Relaxed structures from a DFT study of AlCl3 adsorbed on hydroxylated α-Al2O3(1-102), with 4.1 terminal OH and 4.1 bridging OH per nm²

They can include metastable forms and reference structures, such as a clean host or a free molecule. Learned potentials proposed many of the starting structures, and made any amorphous part.

A slab (Al61Cl3H20O100), relaxed in r2SCAN+rVV10 with the first 65 atoms held:
184
Lattice="10.7983 0 0 0.6738 11.2722 0 0 0 34" pbc="T T F"
H 9.309 0.597 5
H 5.128 2.852 5.002
H 0.938 5.106 5
H 7.551 7.364 5.001
H 3.372 9.616 5.002
O 9.184 0.006 5.743
O 5 2.26 5.744
O 0.815 4.515 5.743
O 7.428 6.771 5.744
O 3.245 9.024 5.744
H 6.199 1.309 6.363
H 2.016 3.564 6.362
H 8.631 5.818 6.363
H 4.444 8.073 6.362
H 11.059 10.328 6.363
O 6.59 0.655 7.027
O 2.405 2.909 7.026
O 9.019 5.164 7.027
O 4.834 7.418 7.027
O 0.65 9.673 7.026
O 1.938 0.255 7.116
O 8.552 2.51 7.116
O 4.368 4.764 7.116
O 10.981 7.018 7.116
O 6.796 9.273 7.116
Al 8.48 0.653 7.254
Al 4.296 2.907 7.255
Al 10.91 5.162 7.255
Al 6.725 7.416 7.255
Al 2.541 9.671 7.255
Al 1.013 1.689 7.575
Al 7.627 3.944 7.575
Al 3.443 6.198 7.575
Al 10.056 8.452 7.575
Al 5.872 10.707 7.576
O 10.252 0.896 8.113
O 4.387 1.123 8.067
O 6.068 3.151 8.114
O 0.202 3.378 8.067
O 1.883 5.405 8.114
O 6.816 5.633 8.067
O 8.497 7.659 8.114
O 2.631 7.887 8.067
O 4.312 9.914 8.114
O 9.245 10.141 8.067
Al 2.867 0.288 8.807
Al 9.481 2.543 8.807
Al 5.297 4.797 8.807
Al 1.112 7.052 8.807
Al 7.726 9.306 8.807
Al 6.195 1.466 8.877
Al 2.01 3.721 8.877
Al 8.624 5.976 8.878
Al 4.439 8.23 8.877
Al 11.053 10.484 8.877
O 7.992 1.322 9.22
O 1.819 1.793 9.235
O 3.807 3.576 9.22
O 8.433 4.047 9.235
O 10.421 5.831 9.22
O 4.249 6.301 9.235
O 6.236 8.085 9.22
O 10.862 8.556 9.235
O 2.051 10.34 9.22
O 6.678 10.811 9.236
O 10.098 2.149 10.536
O 5.912 4.404 10.536
O 1.724 6.664 10.534
O 8.335 8.924 10.542
O 4.157 11.172 10.539
O 5.493 1.715 10.559
O 1.309 3.976 10.555
O 7.921 6.241 10.557
O 3.738 8.487 10.557
O 10.35 10.737 10.56
Al 8.589 0.922 10.905
Al 1.111 2.054 10.932
Al 4.403 3.174 10.898
Al 7.723 4.312 10.931
Al 11.016 5.434 10.898
Al 3.531 6.567 10.927
Al 6.833 7.701 10.905
Al 10.142 8.829 10.929
Al 2.65 9.945 10.905
Al 5.963 11.074 10.929
O 7.097 0.094 11.647
O 1.236 0.346 11.621
O 2.919 2.343 11.628
O 7.842 2.595 11.608
O 9.526 4.604 11.614
O 3.661 4.851 11.605
O 5.342 6.858 11.624
O 10.273 7.119 11.606
O 1.156 9.115 11.636
O 6.092 9.374 11.63
Al 3.042 0.638 12.327
Al 6.357 1.762 12.338
Al 9.665 2.89 12.298
Al 2.162 4.026 12.331
Al 5.467 5.144 12.3
Al 8.78 6.297 12.326
Al 1.275 7.401 12.312
Al 4.598 8.53 12.34
Al 11.215 10.784 12.347
Al 7.892 9.663 12.352
O 4.854 0.542 12.717
O 9.449 0.965 12.686
O 0.676 2.788 12.695
O 5.271 3.216 12.685
O 7.275 5.061 12.689
O 1.075 5.484 12.678
O 3.085 7.296 12.691
O 7.693 7.758 12.699
O 9.703 9.559 12.719
O 3.519 9.993 12.683
O 2.382 0.896 14.04
O 6.954 1.355 14.047
O 8.954 3.177 13.953
O 2.759 3.63 14.008
O 4.738 5.392 13.987
O 9.379 5.893 13.997
O 0.557 7.662 14.012
O 5.191 8.129 14.009
O 1.025 10.396 14.026
O 7.202 9.947 14.092
Al 4.534 3.471 14.347
Al 5.424 0.131 14.442
Al 8.792 1.22 14.391
Al 1.319 2.384 14.431
Al 7.928 4.69 14.398
Al 0.362 5.739 14.359
Al 3.685 6.895 14.413
Al 6.981 8.02 14.389
Al 10.284 9.136 14.446
Al 2.85 10.268 14.371
O 10.607 1.544 15.126
O 6.383 3.866 15.139
O 0.493 4.054 15.12
O 7.121 6.319 15.112
O 2.924 8.552 15.085
O 4.733 1.818 15.173
O 2.158 6.075 15.171
O 8.783 8.315 15.212
O 4.635 10.565 15.203
O 9.554 10.802 15.156
Al 9.726 3.242 15.634
Al 5.574 5.526 15.625
Al 1.377 7.77 15.683
Al 3.168 0.995 15.843
Al 6.634 2.143 15.756
Al 8.036 9.97 15.849
Al 11.38 11.029 15.841
Al 2.222 4.303 15.984
Al 8.853 6.531 16.026
Al 4.645 8.744 15.987
O 8.421 2.025 16.107
O 2.194 2.46 16.116
O 8.811 4.686 16.088
O 4.604 6.905 16.079
O 11.239 9.203 16.121
O 4.154 4.292 16.203
O 10.749 6.562 16.247
O 6.519 8.772 16.233
O 2.403 11.018 16.199
O 6.364 0.226 16.251
H 4.402 3.644 16.881
H 11.145 5.903 16.9
H 6.902 8.091 16.882
H 2.763 10.313 16.853
H 9.317 1.095 17.136
O 3.69 9.166 17.438
O 10.062 0.494 17.47
O 6.182 2.426 17.52
O 1.558 4.951 17.501
O 7.962 6.986 17.498
Al 6.125 0.653 18.029
H 6.77 2.984 18.038
Cl 3.889 0.681 18.119
H 10.301 11.124 18.058
Cl 8.389 10.002 18.169
H 1.479 4.397 18.278
H 8.391 7.314 18.288
H 4.061 9.35 18.301
Cl 6.609 1.005 20.096

A slab (Al61Cl3H20O100), relaxed in r2SCAN+rVV10 with the first 65 atoms held:
184
Lattice="10.7983 0 0 0.6738 11.2722 0 0 0 34" pbc="T T F"
H 9.309 0.597 5
H 5.128 2.852 5.002
H 0.938 5.106 5
H 7.551 7.364 5.001
H 3.372 9.616 5.002
O 9.184 0.006 5.743
O 5 2.26 5.744
O 0.815 4.515 5.743
O 7.428 6.771 5.744
O 3.245 9.024 5.744
H 6.199 1.309 6.363
H 2.016 3.564 6.362
H 8.631 5.818 6.363
H 4.444 8.073 6.362
H 11.059 10.328 6.363
O 6.59 0.655 7.027
O 2.405 2.909 7.026
O 9.019 5.164 7.027
O 4.834 7.418 7.027
O 0.65 9.673 7.026
O 1.938 0.255 7.116
O 8.552 2.51 7.116
O 4.368 4.764 7.116
O 10.981 7.018 7.116
O 6.796 9.273 7.116
Al 8.48 0.653 7.254
Al 4.296 2.907 7.255
Al 10.91 5.162 7.255
Al 6.725 7.416 7.255
Al 2.541 9.671 7.255
Al 1.013 1.689 7.575
Al 7.627 3.944 7.575
Al 3.443 6.198 7.575
Al 10.056 8.452 7.575
Al 5.872 10.707 7.576
O 10.252 0.896 8.113
O 4.387 1.123 8.067
O 6.068 3.151 8.114
O 0.202 3.378 8.067
O 1.883 5.405 8.114
O 6.816 5.633 8.067
O 8.497 7.659 8.114
O 2.631 7.887 8.067
O 4.312 9.914 8.114
O 9.245 10.141 8.067
Al 2.867 0.288 8.807
Al 9.481 2.543 8.807
Al 5.297 4.797 8.807
Al 1.112 7.052 8.807
Al 7.726 9.306 8.807
Al 6.195 1.466 8.877
Al 2.01 3.721 8.877
Al 8.624 5.976 8.878
Al 4.439 8.23 8.877
Al 11.053 10.484 8.877
O 7.992 1.322 9.22
O 1.819 1.793 9.235
O 3.807 3.576 9.22
O 8.433 4.047 9.235
O 10.421 5.831 9.22
O 4.249 6.301 9.235
O 6.236 8.085 9.22
O 10.862 8.556 9.235
O 2.051 10.34 9.22
O 6.678 10.811 9.236
O 10.098 2.149 10.536
O 5.912 4.404 10.536
O 1.724 6.664 10.534
O 8.335 8.924 10.542
O 4.157 11.172 10.539
O 5.493 1.715 10.559
O 1.309 3.976 10.555
O 7.921 6.241 10.557
O 3.738 8.487 10.557
O 10.35 10.737 10.56
Al 8.589 0.922 10.905
Al 1.111 2.054 10.931
Al 4.403 3.174 10.898
Al 7.723 4.312 10.931
Al 11.016 5.434 10.898
Al 3.531 6.567 10.927
Al 6.833 7.701 10.905
Al 10.142 8.829 10.928
Al 2.65 9.945 10.904
Al 5.963 11.074 10.929
O 7.097 0.094 11.647
O 1.235 0.346 11.621
O 2.919 2.343 11.627
O 7.842 2.595 11.608
O 9.526 4.604 11.614
O 3.661 4.851 11.604
O 5.342 6.858 11.624
O 10.273 7.119 11.606
O 1.156 9.115 11.636
O 6.092 9.374 11.629
Al 3.042 0.638 12.327
Al 6.357 1.762 12.337
Al 9.665 2.89 12.298
Al 2.162 4.026 12.33
Al 5.467 5.144 12.299
Al 8.78 6.297 12.326
Al 1.275 7.401 12.312
Al 4.597 8.53 12.34
Al 11.215 10.784 12.347
Al 7.892 9.663 12.351
O 4.854 0.542 12.716
O 9.449 0.965 12.686
O 0.676 2.788 12.695
O 5.271 3.216 12.685
O 7.275 5.061 12.688
O 1.075 5.484 12.678
O 3.084 7.296 12.691
O 7.693 7.758 12.699
O 9.703 9.559 12.719
O 3.519 9.993 12.682
O 2.382 0.897 14.04
O 6.954 1.355 14.046
O 8.954 3.177 13.953
O 2.76 3.63 14.007
O 4.738 5.393 13.987
O 9.379 5.893 13.996
O 0.557 7.662 14.012
O 5.191 8.13 14.008
O 1.025 10.396 14.026
O 7.202 9.947 14.091
Al 4.534 3.472 14.346
Al 5.424 0.132 14.441
Al 8.792 1.22 14.391
Al 1.319 2.384 14.431
Al 7.928 4.69 14.397
Al 0.362 5.739 14.359
Al 3.685 6.895 14.413
Al 6.981 8.02 14.388
Al 10.285 9.136 14.446
Al 2.85 10.268 14.371
O 10.607 1.544 15.126
O 6.383 3.866 15.137
O 0.493 4.054 15.12
O 7.121 6.319 15.111
O 2.924 8.552 15.085
O 4.733 1.818 15.172
O 2.158 6.075 15.171
O 8.783 8.315 15.212
O 4.635 10.565 15.202
O 9.554 10.802 15.156
Al 9.726 3.242 15.634
Al 5.574 5.526 15.624
Al 1.377 7.77 15.683
Al 3.168 0.995 15.842
Al 6.633 2.143 15.754
Al 8.035 9.97 15.848
Al 11.379 11.029 15.842
Al 2.223 4.303 15.984
Al 8.853 6.531 16.026
Al 4.645 8.744 15.985
O 8.42 2.025 16.106
O 2.195 2.459 16.116
O 8.81 4.686 16.088
O 4.604 6.905 16.078
O 11.239 9.203 16.121
O 4.155 4.292 16.202
O 10.749 6.562 16.246
O 6.519 8.772 16.232
O 2.404 11.018 16.199
O 6.365 0.228 16.251
H 4.405 3.644 16.879
H 11.146 5.902 16.9
H 6.901 8.091 16.882
H 2.765 10.312 16.852
H 9.314 1.096 17.134
O 3.691 9.167 17.437
O 10.058 0.495 17.47
O 6.18 2.429 17.517
O 1.558 4.951 17.501
O 7.96 6.984 17.498
Al 6.129 0.655 18.028
H 6.767 2.99 18.034
Cl 3.893 0.678 18.119
H 10.296 11.126 18.057
Cl 8.386 10.002 18.17
H 1.481 4.398 18.278
H 8.389 7.307 18.29
H 4.063 9.352 18.298
Cl 6.619 1.014 20.092

A slab (Al60H20O100), relaxed in r2SCAN+rVV10 with the first 65 atoms held:
180
Lattice="10.7983 0 0 0.6738 11.2722 0 0 0 30" pbc="T T F"
H 9.309 0.597 5
H 5.128 2.852 5.002
H 0.938 5.106 5
H 7.551 7.364 5.001
H 3.372 9.616 5.002
O 9.184 0.006 5.743
O 5 2.26 5.744
O 0.815 4.515 5.743
O 7.428 6.771 5.744
O 3.245 9.024 5.744
H 6.199 1.309 6.363
H 2.016 3.564 6.362
H 8.631 5.818 6.363
H 4.444 8.073 6.362
H 11.059 10.328 6.363
O 6.59 0.655 7.027
O 2.405 2.909 7.026
O 9.019 5.164 7.027
O 4.834 7.418 7.027
O 0.65 9.673 7.026
O 1.938 0.255 7.116
O 8.552 2.51 7.116
O 4.368 4.764 7.116
O 10.981 7.018 7.116
O 6.796 9.273 7.116
Al 8.48 0.653 7.254
Al 4.296 2.907 7.255
Al 10.91 5.162 7.255
Al 6.725 7.416 7.255
Al 2.541 9.671 7.255
Al 1.013 1.689 7.575
Al 7.627 3.944 7.575
Al 3.443 6.198 7.575
Al 10.056 8.452 7.575
Al 5.872 10.707 7.576
O 10.252 0.896 8.113
O 4.387 1.123 8.067
O 6.068 3.151 8.114
O 0.202 3.378 8.067
O 1.883 5.405 8.114
O 6.816 5.633 8.067
O 8.497 7.659 8.114
O 2.631 7.887 8.067
O 4.312 9.914 8.114
O 9.245 10.141 8.067
Al 2.867 0.288 8.807
Al 9.481 2.543 8.807
Al 5.297 4.797 8.807
Al 1.112 7.052 8.807
Al 7.726 9.306 8.807
Al 6.195 1.466 8.877
Al 2.01 3.721 8.877
Al 8.624 5.976 8.878
Al 4.439 8.23 8.877
Al 11.053 10.484 8.877
O 7.992 1.322 9.22
O 1.819 1.793 9.235
O 3.807 3.576 9.22
O 8.433 4.047 9.235
O 10.421 5.831 9.22
O 4.249 6.301 9.235
O 6.236 8.085 9.22
O 10.862 8.556 9.235
O 2.051 10.34 9.22
O 6.678 10.811 9.236
O 10.095 2.154 10.537
O 5.911 4.408 10.537
O 1.726 6.663 10.537
O 8.34 8.917 10.537
O 4.155 11.171 10.537
O 5.492 1.722 10.557
O 1.308 3.976 10.557
O 7.921 6.231 10.558
O 3.737 8.485 10.557
O 10.35 10.739 10.557
Al 8.587 0.924 10.901
Al 1.106 2.06 10.93
Al 4.403 3.179 10.901
Al 7.719 4.314 10.93
Al 11.016 5.433 10.901
Al 3.535 6.569 10.93
Al 6.832 7.688 10.901
Al 10.149 8.823 10.93
Al 2.647 9.942 10.901
Al 5.964 11.078 10.93
O 7.097 0.094 11.63
O 1.231 0.348 11.611
O 2.913 2.348 11.63
O 7.845 2.602 11.611
O 9.526 4.603 11.63
O 3.661 4.857 11.611
O 5.342 6.857 11.63
O 10.274 7.111 11.611
O 1.157 9.111 11.63
O 6.09 9.366 11.611
Al 3.038 0.636 12.31
Al 6.355 1.772 12.341
Al 9.652 2.89 12.31
Al 2.171 4.026 12.34
Al 5.468 5.145 12.31
Al 8.784 6.28 12.341
Al 1.283 7.399 12.31
Al 4.6 8.535 12.341
Al 7.897 9.654 12.31
Al 11.213 10.789 12.34
O 4.847 0.542 12.705
O 9.45 0.974 12.684
O 0.662 2.797 12.704
O 5.266 3.228 12.684
O 7.276 5.051 12.705
O 1.081 5.483 12.684
O 3.092 7.306 12.704
O 7.695 7.738 12.684
O 9.705 9.56 12.704
O 3.51 9.992 12.684
O 2.324 0.904 14.004
O 6.951 1.377 14.022
O 8.938 3.158 14.005
O 2.767 3.631 14.021
O 4.753 5.412 14.004
O 9.38 5.885 14.022
O 0.569 7.667 14.004
O 5.196 8.14 14.022
O 7.183 9.922 14.004
O 1.011 10.394 14.021
Al 5.461 0.152 14.435
Al 8.747 1.229 14.364
Al 1.276 2.406 14.435
Al 4.562 3.484 14.364
Al 7.89 4.661 14.435
Al 0.378 5.739 14.363
Al 3.705 6.915 14.435
Al 6.992 7.993 14.363
Al 10.319 9.169 14.435
Al 2.807 10.248 14.364
O 4.69 1.8 15.128
O 0.505 4.055 15.128
O 7.119 6.309 15.128
O 2.934 8.563 15.127
O 9.549 10.818 15.129
O 10.555 1.573 15.176
O 6.371 3.827 15.176
O 2.186 6.082 15.176
O 8.8 8.336 15.175
O 4.616 10.59 15.175
Al 3.131 1.007 15.664
Al 9.745 3.261 15.665
Al 5.56 5.516 15.664
Al 1.375 7.77 15.664
Al 7.989 10.024 15.664
Al 6.461 2.043 15.987
Al 2.276 4.298 15.986
Al 8.89 6.552 15.987
Al 4.706 8.807 15.986
Al 11.319 11.061 15.986
O 6.391 0.186 16.124
O 2.206 2.441 16.124
O 8.82 4.695 16.124
O 4.635 6.95 16.124
O 11.249 9.204 16.124
O 8.352 2.041 16.215
O 4.167 4.296 16.214
O 10.781 6.55 16.214
O 6.596 8.805 16.215
O 2.412 11.059 16.213
H 8.741 1.387 16.878
H 4.556 3.641 16.877
H 0.371 5.896 16.878
H 6.985 8.151 16.878
H 2.801 10.404 16.877
O 9.945 0.435 17.499
O 5.758 2.688 17.498
O 1.575 4.943 17.499
O 8.188 7.197 17.499
O 4.001 9.452 17.497
H 5.631 2.092 18.238
H 1.449 4.349 18.24
H 8.065 6.605 18.241
H 3.87 8.854 18.234
H 10.487 11.114 18.24
